Relaxed structures from a DFT study of an adlayer of acac on Co/Si-terminated CoSi2(110)

They can include metastable forms and reference structures, such as a clean host or a free molecule. Learned potentials proposed many of the starting structures, and made any amorphous part.

A slab (C30Co40H42O12Si80), relaxed in rev-vdW-DF2 with the first 72 atoms held:
204
Lattice="13.1029 0 0 -4.3676 12.3535 0 0 0 27.5" pbc="T T F"
Co 0 0 6
Co 6.551 0 6
Si 2.184 0.772 6
Si 8.735 0.772 6
Si 0 2.316 6
Si 6.551 2.316 6
Co 2.184 3.088 6
Co 8.735 3.088 6
Si 4.368 3.861 6
Si 10.919 3.861 6
Si 2.184 5.405 6
Si 8.735 5.405 6
Co -2.184 6.177 6
Co 4.368 6.177 6
Si 0 6.949 6
Si 6.551 6.949 6
Si -2.184 8.493 6
Si 4.368 8.493 6
Co 0 9.265 6
Co 6.552 9.265 6
Si 2.184 10.037 6
Si 8.735 10.037 6
Si 0 11.581 6
Si 6.551 11.581 6
Co 3.276 0 7.891
Co 9.827 0 7.891
Si 5.46 0.772 7.891
Si 12.011 0.772 7.891
Si 3.276 2.316 7.891
Si 9.827 2.316 7.891
Co -1.092 3.088 7.891
Co 5.459 3.088 7.891
Si 1.092 3.861 7.891
Si 7.643 3.861 7.891
Si -1.092 5.405 7.891
Si 5.46 5.405 7.891
Co 1.092 6.177 7.891
Co 7.643 6.177 7.891
Si 3.276 6.949 7.891
Si 9.827 6.949 7.891
Si 1.092 8.493 7.891
Si 7.643 8.493 7.891
Co -3.276 9.265 7.891
Co 3.276 9.265 7.891
Si -1.092 10.037 7.891
Si 5.46 10.037 7.891
Si -3.276 11.581 7.891
Si 3.276 11.581 7.891
Co 0 0 9.783
Co 6.551 0 9.783
Si 2.184 0.772 9.783
Si 8.735 0.772 9.783
Si 0 2.316 9.783
Si 6.551 2.316 9.783
Co 2.184 3.088 9.783
Co 8.735 3.088 9.783
Si 4.368 3.861 9.783
Si 10.919 3.861 9.783
Si 2.184 5.405 9.783
Si 8.735 5.405 9.783
Co -2.184 6.177 9.783
Co 4.368 6.177 9.783
Si 0 6.949 9.783
Si 6.551 6.949 9.783
Si -2.184 8.493 9.783
Si 4.368 8.493 9.783
Co 0 9.265 9.783
Co 6.552 9.265 9.783
Si 2.184 10.037 9.783
Si 8.735 10.037 9.783
Si 0 11.581 9.783
Si 6.551 11.581 9.783
Si 9.856 2.282 11.603
Si 7.615 3.849 11.622
Si 1.052 3.884 11.613
Si 3.259 6.9 11.64
Si 9.802 7.001 11.581
Si 1.132 8.503 11.579
Si 5.46 10.057 11.616
Si 3.305 11.589 11.607
Co 3.272 0.009 11.731
Si 12.041 0.736 11.687
Si 5.457 0.775 11.685
Si 3.202 2.375 11.734
Co 5.398 3.101 11.711
Co 12.007 3.082 11.671
Si -1.139 5.408 11.677
Si 5.46 5.402 11.664
Si 7.633 8.51 11.672
Si -1.083 10.005 11.671
Si -3.289 11.608 11.703
Co 5.502 12.336 11.739
Co 7.685 6.145 11.784
Co 3.285 9.246 11.755
Co -3.268 9.282 11.775
Co 1.027 6.221 11.881
Si 8.6 0.795 13.403
Si -0.059 2.237 13.436
Si 6.636 2.303 13.438
Co 8.768 3.021 13.412
Si 10.809 3.938 13.409
Si 4.478 8.388 13.373
Co 0.108 9.103 13.45
Si 2.186 0.895 13.496
Si 4.291 3.87 13.529
Si 2.255 5.429 13.517
Co 10.633 6.201 13.46
Si 6.481 6.97 13.454
Co 6.496 9.371 13.452
Si 8.657 10.069 13.52
Si 2.195 10.163 13.482
Si 0.053 11.413 13.455
Co 2.177 12.347 13.529
Co 1.948 3.246 13.596
Co 4.404 6.175 13.589
Si -0.29 6.855 13.64
Si -2.072 8.526 13.594
Si 6.654 11.621 13.578
Co 0.05 0.034 13.655
Si 8.562 5.209 13.746
O -1.115 3.277 14.764
O 2.813 6.539 14.806
O 1.666 9.018 14.823
O 7.222 7.289 14.932
O 4.783 9.169 14.933
O 2.971 0.849 14.983
O 4.495 2.991 14.959
C 5.666 2.202 15.117
C 9.663 6.965 15.08
O 8.874 9.374 15.056
O 5.808 12.116 15.063
C -0.274 12.35 15.129
C 5.464 0.683 15.164
C 9.963 8.471 15.247
O 0.048 6.405 15.332
C 8.264 6.397 15.316
O 1.559 3.089 15.456
C 3.917 6.209 15.641
O -4.119 12.121 15.621
H 10.35 6.434 15.768
H 6.051 0.257 15.995
H 9.707 2.803 15.967
C 11.813 3.141 16.1
H 3.103 4.248 16.091
C 5.053 8.497 16.096
C 1.734 8.974 16.136
H 3.223 10.5 16.146
H 6.581 3.805 16.207
H -1.617 11.187 16.228
H 8.186 0.374 16.306
C 6.416 2.729 16.331
C -0.567 11.471 16.324
C 10.298 0.022 16.351
H 7.395 2.249 16.439
H 10.174 4.437 16.395
C 4.595 7.261 16.385
H 0.023 10.55 16.353
C 0.328 6.869 16.529
H 6.904 9.47 16.483
C 1.128 2.78 16.596
C 10.433 3.383 16.572
C 3.599 5.078 16.581
C -2.58 8.712 16.639
C 7.951 5.992 16.749
H 6.915 5.636 16.815
H -1.631 8.186 16.791
H -2.411 9.773 16.817
C 2.522 10.03 16.844
C 8.441 12.098 16.757
C -0.258 2.823 16.935
C 1.082 7.99 16.878
C 8.988 0.281 17.047
C 5.971 9.221 17.017
C 11.446 0.005 17.094
H 4.509 4.693 17.058
H 8.615 5.214 17.143
H 3.029 2.025 17.208
H 1.86 10.817 17.24
H 5.827 2.552 17.251
H -0.424 12.024 17.273
H 2.94 5.485 17.375
H -1.248 5.73 17.441
H 4.94 6.906 17.361
H 8.039 6.883 17.396
H 9.797 8.348 17.389
H 5.536 10.157 17.388
H 10.327 3.162 17.642
H 9.034 1.191 17.66
C 2.131 2.449 17.674
H 0.374 5.105 17.746
C -0.212 6.032 17.653
H 3.071 9.592 17.689
H 4.369 11.806 17.727
H -2.74 11.905 17.744
H 6.22 8.589 17.881
H -0.52 2.651 17.981
H 1.198 8.119 17.956
C -3.801 11.749 17.954
H 11.27 0.139 18.165
H 2.421 3.367 18.21
H 9.143 10.687 18.202
H 1.712 1.754 18.413
H -0.18 6.569 18.608
H -4.097 12.333 18.837

A slab (C35Co40H49O14Si80), relaxed in rev-vdW-DF2 with the first 72 atoms held:
218
Lattice="13.1029 0 0 -4.3676 12.3535 0 0 0 27.5" pbc="T T F"
Co 0 0 6
Co 6.551 0 6
Si 2.184 0.772 6
Si 8.735 0.772 6
Si 0 2.316 6
Si 6.551 2.316 6
Co 2.184 3.088 6
Co 8.735 3.088 6
Si 4.368 3.861 6
Si 10.919 3.861 6
Si 2.184 5.405 6
Si 8.735 5.405 6
Co -2.184 6.177 6
Co 4.368 6.177 6
Si 0 6.949 6
Si 6.551 6.949 6
Si -2.184 8.493 6
Si 4.368 8.493 6
Co 0 9.265 6
Co 6.552 9.265 6
Si 2.184 10.037 6
Si 8.735 10.037 6
Si 0 11.581 6
Si 6.551 11.581 6
Co 3.276 0 7.891
Co 9.827 0 7.891
Si 5.46 0.772 7.891
Si 12.011 0.772 7.891
Si 3.276 2.316 7.891
Si 9.827 2.316 7.891
Co -1.092 3.088 7.891
Co 5.459 3.088 7.891
Si 1.092 3.861 7.891
Si 7.643 3.861 7.891
Si -1.092 5.405 7.891
Si 5.46 5.405 7.891
Co 1.092 6.177 7.891
Co 7.643 6.177 7.891
Si 3.276 6.949 7.891
Si 9.827 6.949 7.891
Si 1.092 8.493 7.891
Si 7.643 8.493 7.891
Co -3.276 9.265 7.891
Co 3.276 9.265 7.891
Si -1.092 10.037 7.891
Si 5.46 10.037 7.891
Si -3.276 11.581 7.891
Si 3.276 11.581 7.891
Co 0 0 9.783
Co 6.551 0 9.783
Si 2.184 0.772 9.783
Si 8.735 0.772 9.783
Si 0 2.316 9.783
Si 6.551 2.316 9.783
Co 2.184 3.088 9.783
Co 8.735 3.088 9.783
Si 4.368 3.861 9.783
Si 10.919 3.861 9.783
Si 2.184 5.405 9.783
Si 8.735 5.405 9.783
Co -2.184 6.177 9.783
Co 4.368 6.177 9.783
Si 0 6.949 9.783
Si 6.551 6.949 9.783
Si -2.184 8.493 9.783
Si 4.368 8.493 9.783
Co 0 9.265 9.783
Co 6.552 9.265 9.783
Si 2.184 10.037 9.783
Si 8.735 10.037 9.783
Si 0 11.581 9.783
Si 6.551 11.581 9.783
Co 1.113 6.188 11.544
Si -1.047 5.381 11.609
Si 9.771 6.959 11.601
Co 9.803 9.286 11.634
Co 3.295 0.015 11.7
Co 9.844 0.012 11.682
Si 12.048 0.737 11.689
Si 5.497 0.756 11.731
Si 9.817 2.339 11.708
Si 3.266 2.35 11.697
Co 12.011 3.049 11.707
Co 5.465 3.086 11.715
Si 7.662 3.842 11.728
Si 1.113 3.871 11.682
Si 5.415 5.432 11.74
Si 3.285 6.937 11.695
Si 1.054 8.487 11.691
Si 7.601 8.49 11.703
Co 3.282 9.274 11.685
Si -1.092 10.033 11.681
Si 5.485 10.048 11.692
Si -3.26 11.594 11.684
Si 3.276 11.588 11.697
Co 7.591 6.172 11.759
Si 8.698 0.809 13.428
Si 0.048 2.221 13.424
Si 4.256 3.942 13.442
Si 8.874 5.369 13.443
Co -2.16 6.218 13.37
Si 0.009 6.888 13.447
Si -2.185 8.436 13.375
Si 4.446 8.481 13.428
Si 2.089 9.994 13.436
Si 8.692 10.041 13.4
Si 2.19 0.879 13.451
Si 6.583 2.28 13.52
Si 10.928 3.944 13.488
Si 2.058 5.495 13.495
Si 0.043 11.522 13.467
Si 6.61 11.615 13.479
Co 2.123 3.157 13.627
Si 6.496 6.981 13.611
Co -0.056 9.242 13.608
Co 8.748 3.079 13.681
Co 4.271 6.218 13.655
Co 6.556 9.307 13.654
Co -4.303 12.305 13.685
Co 2.212 12.303 13.693
O -3.249 9.28 14.721
O 3.15 0.305 14.847
O 5.269 3.313 14.821
O 2.848 9.143 14.811
O 5.298 12.306 14.786
O 11.726 3.698 15.046
O 7.022 6.383 15.189
O 1.94 3.152 15.614
O 4.046 6.205 15.637
O -0.323 8.817 15.593
O 6.756 9.636 15.643
O -3.858 11.956 15.614
O 2.455 11.881 15.702
H -0.376 6.182 15.842
H 9.324 6.964 15.809
H 11.272 1.787 15.871
O 9.009 3.007 15.901
C 9.821 9.011 16.049
C 9.786 0.304 16.092
H 0.693 4.818 16.063
H -2.086 7.26 16.093
C 2.771 9.027 16.131
H 11.887 0.204 16.2
C 3.278 0.389 16.177
C 5.253 3.33 16.159
C -1.383 4.362 16.201
H 5.538 1.25 16.33
H 0.479 11.321 16.315
H 7.018 2.201 16.409
C -0.234 5.264 16.444
C 10.012 7.586 16.398
H 4.593 10.042 16.374
C 11.079 0.885 16.471
C 7.068 6.6 16.485
H 4.688 8.284 16.454
H -1.15 10.668 16.45
C 5.962 2.176 16.733
C 2.237 2.65 16.732
H 7.325 4.493 16.718
C 4.166 5.582 16.735
C 0.286 8.673 16.695
C -3.68 11.402 16.738
C -0.515 11.508 16.749
C 6.839 9.14 16.806
C 4.088 9.152 16.761
C 3.076 12.002 16.804
C 1.676 8.761 16.916
C 8.779 0.099 16.985
C 2.935 1.44 16.979
C 9.549 3.374 16.98
C 4.701 4.287 16.963
C -3.456 10.009 16.961
C 10.727 4.177 17.124
C 6.947 7.783 17.183
C 7.489 5.412 17.28
H 11.122 1.127 17.54
H -0.141 5.527 17.506
H 8.571 5.505 17.467
H 9.867 7.412 17.472
H 6.806 11.122 17.665
H 0.496 0.944 17.761
H 5.898 2.183 17.828
H 2.791 6.823 17.834
H -0.446 11.559 17.843
H 1.905 4.447 17.89
H 4.022 9.187 17.853
H 9.055 0.298 18.02
H 3.153 1.258 18.032
C 1.745 3.368 17.976
H 4.771 4.025 18.02
C 3.733 6.29 18.006
H -0.902 7.407 18.005
C -0.525 8.438 17.961
H 1.948 8.671 17.967
H -1.392 9.106 17.987
H 9.665 9.696 18.007
C 6.761 10.084 17.992
H 1.731 10.808 18.015
C -3.755 12.239 18.003
H 0.658 3.208 18.086
H 10.895 4.616 18.112
C 2.368 11.689 18.114
H 7.984 2.487 18.234
C 8.965 2.957 18.327
H 6.979 5.364 18.252
H 4.496 7.028 18.3
H 7.034 7.642 18.264
H 6.09 0.174 18.417
H 5.813 9.935 18.53
H 8.497 11.922 18.623
H -2.85 12.102 18.614
H 7.567 9.879 18.71
H 9.652 2.251 18.821
H 3.608 5.586 18.838
H 2.24 2.994 18.882
H 0.086 8.611 18.857
H 3.097 11.518 18.919
H 8.89 3.83 18.992

A slab (C35Co40H49O14Si80), relaxed in rev-vdW-DF2 with the first 72 atoms held:
218
Lattice="13.1029 0 0 -4.3676 12.3535 0 0 0 27.5" pbc="T T F"
Co 0 0 6
Co 6.551 0 6
Si 2.184 0.772 6
Si 8.735 0.772 6
Si 0 2.316 6
Si 6.551 2.316 6
Co 2.184 3.088 6
Co 8.735 3.088 6
Si 4.368 3.861 6
Si 10.919 3.861 6
Si 2.184 5.405 6
Si 8.735 5.405 6
Co -2.184 6.177 6
Co 4.368 6.177 6
Si 0 6.949 6
Si 6.551 6.949 6
Si -2.184 8.493 6
Si 4.368 8.493 6
Co 0 9.265 6
Co 6.552 9.265 6
Si 2.184 10.037 6
Si 8.735 10.037 6
Si 0 11.581 6
Si 6.551 11.581 6
Co 3.276 0 7.891
Co 9.827 0 7.891
Si 5.46 0.772 7.891
Si 12.011 0.772 7.891
Si 3.276 2.316 7.891
Si 9.827 2.316 7.891
Co -1.092 3.088 7.891
Co 5.459 3.088 7.891
Si 1.092 3.861 7.891
Si 7.643 3.861 7.891
Si -1.092 5.405 7.891
Si 5.46 5.405 7.891
Co 1.092 6.177 7.891
Co 7.643 6.177 7.891
Si 3.276 6.949 7.891
Si 9.827 6.949 7.891
Si 1.092 8.493 7.891
Si 7.643 8.493 7.891
Co -3.276 9.265 7.891
Co 3.276 9.265 7.891
Si -1.092 10.037 7.891
Si 5.46 10.037 7.891
Si -3.276 11.581 7.891
Si 3.276 11.581 7.891
Co 0 0 9.783
Co 6.551 0 9.783
Si 2.184 0.772 9.783
Si 8.735 0.772 9.783
Si 0 2.316 9.783
Si 6.551 2.316 9.783
Co 2.184 3.088 9.783
Co 8.735 3.088 9.783
Si 4.368 3.861 9.783
Si 10.919 3.861 9.783
Si 2.184 5.405 9.783
Si 8.735 5.405 9.783
Co -2.184 6.177 9.783
Co 4.368 6.177 9.783
Si 0 6.949 9.783
Si 6.551 6.949 9.783
Si -2.184 8.493 9.783
Si 4.368 8.493 9.783
Co 0 9.265 9.783
Co 6.552 9.265 9.783
Si 2.184 10.037 9.783
Si 8.735 10.037 9.783
Si 0 11.581 9.783
Si 6.551 11.581 9.783
Co 5.493 12.331 11.532
Si 5.426 0.805 11.593
Si 9.808 6.992 11.588
Si 5.467 10.033 11.629
Si 3.331 11.567 11.597
Si 12.017 0.777 11.698
Si 3.219 2.313 11.713
Si 9.79 2.254 11.688
Co 5.411 3.119 11.651
Co 11.985 3.108 11.671
Si 7.642 3.768 11.691
Si 1.088 3.876 11.677
Si -1.116 5.434 11.687
Si 5.474 5.434 11.687
Si 3.296 6.921 11.692
Si 1.077 8.522 11.702
Si 7.659 8.467 11.663
Co 3.267 9.244 11.732
Si -1.038 10.032 11.741
Si -3.308 11.632 11.702
Co -1.111 12.351 11.737
Co 7.707 6.083 11.791
Co 1.049 6.221 11.782
Co -3.26 9.302 11.862
Co 6.673 0.144 13.387
Si 6.441 2.338 13.437
Si 0.035 2.379 13.445
Si 4.287 3.901 13.389
Si 10.746 3.878 13.373
Si 2.225 5.396 13.436
Si 4.496 8.408 13.395
Co 6.525 9.29 13.444
Si 0.238 11.607 13.408
Si 8.876 0.506 13.521
Si 2.103 0.784 13.509
Co 10.709 6.217 13.471
Si 6.613 6.994 13.524
Si 2.288 10.208 13.55
Si 8.618 10.245 13.51
Si 6.487 11.606 13.47
Co 8.627 2.77 13.642
Si 8.66 5.056 13.625
Si -2.043 8.472 13.57
Co 13.016 0.104 13.689
Co 2.148 3.156 13.68
Co 4.396 6.139 13.653
Si -0.154 6.957 13.672
Co 0.145 9.315 13.653
O 11.538 3.038 14.745
O 5.373 3.154 14.755
O 2.911 0.592 15.049
O 7.288 6.802 15.071
O 7.894 9.493 15.089
O 3.021 10.014 15.146
C 9.754 6.649 15.192
H 2.068 7.813 15.155
C 8.398 5.939 15.334
O -2.51 8.839 15.276
O -0.141 6.512 15.438
O 4.701 5.871 15.601
H 10.55 6 15.642
O 12.88 0.457 15.664
O 8.626 2.45 15.666
O 2.604 3.332 15.693
O 0.18 9.382 15.748
H 0.269 4.396 15.941
H 2.677 6.327 15.891
C 9.913 7.918 15.864
H 4.894 0.91 15.988
H -3.091 11.084 15.988
H 6.614 1.203 16.126
C 5.421 2.957 16.104
C 11.588 3.263 16.073
C 2.063 7.22 16.076
H 5.225 9.012 16.061
C 7.179 9.909 16.139
H 8.317 0.15 16.191
C 2.485 0.415 16.295
H 0.437 2.692 16.331
H -1.451 10.703 16.349
C 2.888 10.676 16.287
H 4.983 11.112 16.315
C 0.693 6.783 16.429
C 5.633 1.543 16.493
C -0.167 3.587 16.535
H 6.498 7.909 16.522
H 7.507 4.449 16.634
C -2.254 11.385 16.632
C 8.187 5.299 16.687
C 4.971 5.367 16.72
C 6.154 8.937 16.652
C 4.043 11.521 16.687
C 8.022 12.303 16.714
C 9.24 2.582 16.756
C 2.568 2.835 16.858
C 10.565 3.065 16.944
H 2.532 7.8 16.882
C 0.591 9.826 16.855
C 7.329 11.072 16.861
C 5.31 3.994 16.975
H 9.145 5 17.125
C 1.783 10.575 17.091
C 2.476 1.453 17.188
C 9.44 8.205 17.245
H 7.744 6.041 17.369
H 8.392 7.911 17.366
H 9.555 9.263 17.5
H 5.556 1.406 17.579
H -0.152 3.827 17.599
H 2.478 4.811 17.735
H 4.448 7.214 17.711
H 5.915 9.15 17.703
H -2.527 11.267 17.688
C 0.417 6.578 17.769
H 6.776 11.037 17.802
H 4.085 11.671 17.775
H -0.047 1.628 17.94
H 7.569 1.794 17.909
O -1.842 5.832 17.879
H 10.019 7.567 17.933
H -1.127 9 17.897
C 12.509 0.692 18.035
H 10.826 3.28 17.981
H 5.449 3.732 18.026
C 4.908 6.252 17.951
C 8.538 2.265 18.064
C 2.521 3.766 18.053
C -0.224 9.577 18.113
H 1.859 11.05 18.072
H 2.288 1.207 18.235
H 5.922 6.434 18.34
H 11.506 0.898 18.439
C -0.769 6.134 18.434
H 1.253 6.824 18.428
H 8.396 3.206 18.622
H -0.497 10.541 18.571
H 9.165 1.612 18.691
H 1.627 3.549 18.659
H 3.388 3.603 18.709
H 13.025 0.049 18.767
H 4.34 5.764 18.757
H 0.388 9.033 18.847
C -0.699 6.066 19.957
H -1.36 5.266 20.317
H 0.321 5.913 20.335
H -1.074 7.017 20.374

A slab (C35Co40H49O14Si80), relaxed in rev-vdW-DF2 with the first 72 atoms held:
218
Lattice="13.1029 0 0 -4.3676 12.3535 0 0 0 27.5" pbc="T T F"
Co 0 0 6
Co 6.551 0 6
Si 2.184 0.772 6
Si 8.735 0.772 6
Si 0 2.316 6
Si 6.551 2.316 6
Co 2.184 3.088 6
Co 8.735 3.088 6
Si 4.368 3.861 6
Si 10.919 3.861 6
Si 2.184 5.405 6
Si 8.735 5.405 6
Co -2.184 6.177 6
Co 4.368 6.177 6
Si 0 6.949 6
Si 6.551 6.949 6
Si -2.184 8.493 6
Si 4.368 8.493 6
Co 0 9.265 6
Co 6.552 9.265 6
Si 2.184 10.037 6
Si 8.735 10.037 6
Si 0 11.581 6
Si 6.551 11.581 6
Co 3.276 0 7.891
Co 9.827 0 7.891
Si 5.46 0.772 7.891
Si 12.011 0.772 7.891
Si 3.276 2.316 7.891
Si 9.827 2.316 7.891
Co -1.092 3.088 7.891
Co 5.459 3.088 7.891
Si 1.092 3.861 7.891
Si 7.643 3.861 7.891
Si -1.092 5.405 7.891
Si 5.46 5.405 7.891
Co 1.092 6.177 7.891
Co 7.643 6.177 7.891
Si 3.276 6.949 7.891
Si 9.827 6.949 7.891
Si 1.092 8.493 7.891
Si 7.643 8.493 7.891
Co -3.276 9.265 7.891
Co 3.276 9.265 7.891
Si -1.092 10.037 7.891
Si 5.46 10.037 7.891
Si -3.276 11.581 7.891
Si 3.276 11.581 7.891
Co 0 0 9.783
Co 6.551 0 9.783
Si 2.184 0.772 9.783
Si 8.735 0.772 9.783
Si 0 2.316 9.783
Si 6.551 2.316 9.783
Co 2.184 3.088 9.783
Co 8.735 3.088 9.783
Si 4.368 3.861 9.783
Si 10.919 3.861 9.783
Si 2.184 5.405 9.783
Si 8.735 5.405 9.783
Co -2.184 6.177 9.783
Co 4.368 6.177 9.783
Si 0 6.949 9.783
Si 6.551 6.949 9.783
Si -2.184 8.493 9.783
Si 4.368 8.493 9.783
Co 0 9.265 9.783
Co 6.552 9.265 9.783
Si 2.184 10.037 9.783
Si 8.735 10.037 9.783
Si 0 11.581 9.783
Si 6.551 11.581 9.783
Co 3.29 9.246 11.55
Si 5.436 0.774 11.643
Si 1.124 8.47 11.62
Si -1.139 10.054 11.613
Co 3.249 0.014 11.655
Co 9.835 0.013 11.696
Si 12.047 0.79 11.683
Si 3.285 2.32 11.686
Si 9.832 2.337 11.688
Co -1.072 3.109 11.686
Co 5.478 3.109 11.67
Si 1.132 3.823 11.691
Si 7.676 3.848 11.729
Si -1.108 5.432 11.715
Si 5.451 5.436 11.698
Co 1.087 6.133 11.715
Co 7.643 6.186 11.729
Si 3.292 6.936 11.691
Si 9.847 6.938 11.725
Si 7.593 8.526 11.746
Si 5.453 10.015 11.678
Si -3.316 11.586 11.706
Si 3.272 11.559 11.653
Co 9.77 9.268 11.763
Si 2.144 0.752 13.434
Si 6.595 2.246 13.434
Si 4.363 3.933 13.422
Si 10.886 3.897 13.439
Si 2.221 5.299 13.44
Si -2.063 8.46 13.448
Co 0.006 9.299 13.388
Si 2.171 9.992 13.445
Si 0.027 11.542 13.431
Si 6.65 11.565 13.379
Si 8.689 0.754 13.494
Si 0.067 2.352 13.478
Si 8.783 5.368 13.499
Si 0.005 7.026 13.494
Si 6.427 7.044 13.459
Si 4.225 8.55 13.497
Co 2.131 12.325 13.451
Co 4.304 6.208 13.638
Si 8.662 10.08 13.601
Co -0.004 0.054 13.652
Co 2.247 3.029 13.694
Co 8.774 3.037 13.693
Co -2.176 6.177 13.701
Co 6.418 9.331 13.655
O 11.825 3.058 14.804
O 5.412 3.323 14.76
O -1.144 12.308 14.777
O 7.322 6.454 14.88
O 0.822 6.759 15.04
O 3.958 12.286 15.045
O 9.155 9.472 15.179
H 10.661 0.895 15.626
O 2.662 2.623 15.642
O 4.239 6.086 15.615
O 6.159 9.338 15.614
O 0.025 0.364 15.653
O 8.915 2.761 15.723
H -1.685 9.976 15.833
H 0.351 4.847 15.899
O -1.929 6.13 15.874
H 1.924 9.201 15.889
H 6.433 11.527 16.04
H 5.354 1.143 16.086
C 5.45 3.256 16.108
C -1.176 3.409 16.109
H 2.925 7.77 16.1
C -1.219 12.03 16.103
H 0.918 3.246 16.237
C 7.308 6.493 16.211
C 0.827 7.422 16.198
C 10.315 0.124 16.326
H 6.973 1.787 16.274
H -0.01 10.311 16.27
C 4.491 12.259 16.25
H 7.588 4.415 16.407
C 0.13 3.952 16.501
H 9.072 5.365 16.457
C 2.015 8.262 16.467
C 9.118 9.674 16.477
C -1.05 10.609 16.466
O 1.701 11.4 16.453
C 5.927 1.94 16.576
C 4.496 5.539 16.725
H 9.432 7.577 16.709
C 6.258 8.757 16.738
C 2.79 2.07 16.774
C 9.539 2.9 16.817
C 8.019 5.343 16.795
C 8.776 12.2 16.808
C -1.388 6.506 16.95
C 2.979 0.676 17.014
C 10.903 3.258 16.993
C 5.103 4.27 16.953
C 6.788 7.474 17.01
C -0.194 7.284 17.098
C 8.882 10.84 17.175
H 10.619 0.382 17.345
C 9.576 8.499 17.271
H -2.446 8.618 17.443
C 3.78 11.953 17.392
H 2.099 8.516 17.532
H -1.268 10.454 17.532
C 2.418 11.539 17.457
H 0.171 4.198 17.569
H -0.085 1.814 17.703
H 5.835 1.832 17.665
H 2.628 3.974 17.792
H 4.713 9.783 17.81
H 7.966 5.354 17.891
H 4.235 7.335 17.9
C -0.046 0.77 18.012
H 7.737 2.652 18.032
C 2.683 2.911 18.034
H 11.178 3.466 18.026
H 5.249 4.024 18.005
C 4.027 6.262 17.975
C 5.768 9.514 17.951
H 2.992 0.365 18.06
C 8.82 2.705 18.144
H 2.934 6.151 18.079
H 6.862 7.236 18.072
H -0.029 7.728 18.084
H 6.33 10.454 18.06
H 10.118 5.683 18.204
H 9.079 8.44 18.248
C -1.987 6.113 18.297
H 8.908 10.689 18.257
H 4.343 11.984 18.325
H 12.159 0.543 18.608
H 9.165 1.779 18.629
H 1.781 2.629 18.597
H 0.817 0.607 18.674
H 3.542 2.726 18.697
H 9.074 3.531 18.826
H -1.326 5.383 18.79
H 1.13 10.428 18.789
C 1.822 11.28 18.838
H 4.501 5.86 18.881
H 5.876 8.928 18.873
H -2.028 6.988 18.962
H 1.232 12.163 19.139
H 2.585 11.099 19.609
